Relaxed crystal structures

NiMo6Te8 (P1), relaxed in r2SCAN+rVV10:
{"group": "P1", "cell": {"a": 7.098, "b": 7.118, "c": 7.174, "alpha": 90.93, "beta": 95.54, "gamma": 90.01}, "sites": [["Ni", "1a", 0, 0, 0], ["Mo", "1a", 0.4245, 0.4965, 0.0368], ["Mo", "1a", 0.5895, 0.6203, 0.7414], ["Mo", "1a", 0.6359, 0.8335, 0.0716], ["Mo", "1a", 0.7234, 0.3179, 0.9186], ["Mo", "1a", 0.7667, 0.5153, 0.2413], ["Mo", "1a", 0.9319, 0.6428, 0.9527], ["Te", "1a", 0.0794, 0.3235, 0.1335], ["Te", "1a", 0.2801, 0.8279, 0.8689], ["Te", "1a", 0.3782, 0.3018, 0.7056], ["Te", "1a", 0.4445, 0.6995, 0.3626], ["Te", "1a", 0.5642, 0.1905, 0.2369], ["Te", "1a", 0.7607, 0.9634, 0.7362], ["Te", "1a", 0.9088, 0.4478, 0.6229], ["Te", "1a", 0.9685, 0.8477, 0.3027]]}
